Relaxed structures: Pnnm PtGe2(010) on Pnma GeSe(100)

4 cells of PtGe2(010) on 4 of GeSe(100), with [001] along [011]; the film is strained by +4.5% and −2.1% in the plane and −0.7% along its normal. The learned potential PET-MAD placed the film on the substrate, for up to three pairs of terminations. DFT then relaxed up to 6 Å on each side of the interface, with the rest of the substrate held and the rest of the film rigid, and the same atoms of each slab alone.

The interface (72 Ge, 16 Pt and 40 Se atoms), relaxed in r2SCAN+rVV10:
128
Lattice="3.7854 4.5711 0 -7.5709 9.1422 0 0 0 51.2" pbc="T T F"
Ge -0.952 2.819 6.857
Ge -4.737 7.391 6.857
Ge -0.952 7.39 6.857
Ge -4.737 11.962 6.857
Se -2.842 4.536 7.069
Se 0.943 4.536 7.069
Se -6.628 9.107 7.069
Se -2.842 9.107 7.069
Se -0.948 2.262 9.33
Se -4.734 6.833 9.33
Se -0.948 6.833 9.33
Se -4.734 11.404 9.33
Ge -2.841 5.123 9.546
Ge 0.944 5.123 9.546
Ge -6.627 9.694 9.546
Ge -2.842 9.694 9.546
Ge -0.946 4.04 12.373
Ge 2.839 4.04 12.373
Ge -4.732 8.611 12.373
Ge -0.946 8.611 12.373
Se 0.946 2.337 12.641
Se -2.839 6.908 12.641
Se 0.946 6.908 12.641
Se -2.839 11.479 12.641
Se -0.946 4.623 14.87
Se 2.839 4.623 14.87
Se -4.732 9.194 14.87
Se -0.946 9.194 14.87
Ge 0.946 1.754 15.138
Ge -2.839 6.325 15.138
Ge 0.946 6.325 15.138
Ge -2.839 10.896 15.138
Ge -0.946 2.817 17.826
Ge -4.732 7.388 17.826
Ge -0.946 7.388 17.826
Ge -4.732 11.959 17.826
Se -2.839 4.519 18.093
Se 0.946 4.519 18.093
Se -6.625 9.091 18.093
Se -2.839 9.091 18.093
Se -0.946 2.234 20.322
Se -4.732 6.805 20.322
Se -0.946 6.805 20.322
Se -4.732 11.376 20.322
Ge -2.839 5.103 20.59
Ge 0.946 5.102 20.59
Ge -6.625 9.674 20.59
Ge -2.839 9.674 20.59
Ge -0.946 4.04 23.278
Ge 2.839 4.04 23.278
Ge -4.732 8.611 23.278
Ge -0.946 8.611 23.278
Se 0.946 2.337 23.546
Se -2.839 6.908 23.546
Se 0.946 6.908 23.546
Se -2.839 11.479 23.546
Se -0.946 4.623 25.774
Se 2.839 4.623 25.774
Se -4.732 9.194 25.774
Se -0.946 9.194 25.774
Ge 0.946 1.754 26.042
Ge -2.839 6.325 26.042
Ge 0.946 6.325 26.042
Ge -2.839 10.896 26.042
Ge -4.796 12.273 28.491
Ge -1.129 7.263 28.73
Ge -0.888 2.943 28.783
Se 0.929 4.709 28.945
Ge -4.886 7.32 28.94
Se -3.004 4.428 28.973
Se -6.579 9.226 28.998
Se -2.983 8.923 29.122
Se -4.649 11.561 31.184
Se -1.135 6.688 31.338
Se -0.847 2.6 31.356
Ge -3.036 5.019 31.414
Ge -6.612 10.068 31.397
Se -4.908 6.704 31.599
Ge -3.036 9.584 31.808
Ge 1.096 5.362 31.924
Ge 0.552 8.392 33.774
Ge -6.175 9.454 33.838
Ge -4.261 11.814 33.829
Ge -1.4 6.073 34.047
Pt 1.028 6.024 34.413
Pt -5.603 7.143 34.447
Pt -3.71 9.487 34.364
Pt -0.889 3.714 34.556
Ge -0.312 1.411 35.23
Ge 1.558 3.73 35.228
Ge -1.238 9.419 35.188
Ge -3.194 7.225 35.264
Ge -4.511 9.968 36.732
Ge -1.699 4.246 36.824
Ge 0.209 6.551 36.763
Ge -2.605 12.243 36.756
Pt 0.579 0.857 37.499
Pt 2.483 3.142 37.484
Pt -2.281 6.58 37.511
Pt -0.394 8.86 37.504
Ge 0.009 3.157 38.288
Ge 1.887 5.446 38.277
Ge -4.741 6.591 38.288
Ge -2.855 8.897 38.275
Ge -1.41 6.016 39.791
Ge 0.482 8.301 39.791
Ge -6.142 9.444 39.791
Ge -4.249 11.73 39.791
Pt -0.848 3.707 40.587
Pt 1.045 5.993 40.587
Pt -5.58 7.136 40.587
Pt -3.687 9.421 40.587
Ge -0.265 1.372 41.311
Ge 1.628 3.658 41.311
Ge -3.104 7.086 41.311
Ge -1.211 9.372 41.311
Ge -1.709 4.271 42.91
Ge 0.183 6.556 42.91
Ge -4.548 9.984 42.91
Ge -2.656 12.27 42.91
Pt 0.551 0.896 43.58
Pt 2.444 3.181 43.58
Pt -2.288 6.61 43.58
Pt -0.395 8.895 43.58
Ge 0.056 3.214 44.363
Ge 1.949 5.5 44.363
Ge -4.675 6.643 44.363
Ge -2.783 8.928 44.363

The strained slab of Pnnm PtGe2(010) alone (32 Ge and 16 Pt atoms), relaxed in r2SCAN+rVV10:
48
Lattice="3.7854 4.5711 0 -7.5709 9.1422 0 0 0 24" pbc="T T F"
Ge -1.321 6 6.717
Ge 0.572 8.286 6.717
Ge -6.053 9.428 6.717
Ge -4.16 11.714 6.717
Pt -0.845 3.703 7.498
Pt 1.048 5.988 7.498
Pt -5.576 7.131 7.498
Pt -3.684 9.417 7.498
Ge -0.252 1.368 8.106
Ge 1.641 3.654 8.106
Ge -3.091 7.082 8.106
Ge -1.198 9.368 8.106
Ge -1.702 4.258 9.717
Ge 0.191 6.544 9.717
Ge -4.541 9.972 9.717
Ge -2.648 12.258 9.717
Pt 0.572 0.863 10.445
Pt 2.464 3.149 10.445
Pt -2.267 6.577 10.445
Pt -0.375 8.863 10.445
Ge -0.011 3.17 11.216
Ge 1.882 5.456 11.216
Ge -4.742 6.599 11.216
Ge -2.85 8.884 11.216
Ge -1.412 6.015 12.74
Ge 0.481 8.3 12.74
Ge -6.143 9.443 12.74
Ge -4.251 11.729 12.74
Pt -0.849 3.706 13.537
Pt 1.043 5.992 13.537
Pt -5.581 7.134 13.537
Pt -3.688 9.42 13.537
Ge -0.266 1.371 14.26
Ge 1.627 3.657 14.26
Ge -3.105 7.085 14.26
Ge -1.213 9.371 14.26
Ge -1.711 4.269 15.859
Ge 0.182 6.555 15.859
Ge -4.55 9.983 15.859
Ge -2.657 12.269 15.859
Pt 0.55 0.895 16.53
Pt 2.443 3.18 16.53
Pt -2.289 6.609 16.53
Pt -0.396 8.894 16.53
Ge 0.055 3.213 17.312
Ge 1.948 5.499 17.312
Ge -4.677 6.641 17.312
Ge -2.784 8.927 17.312
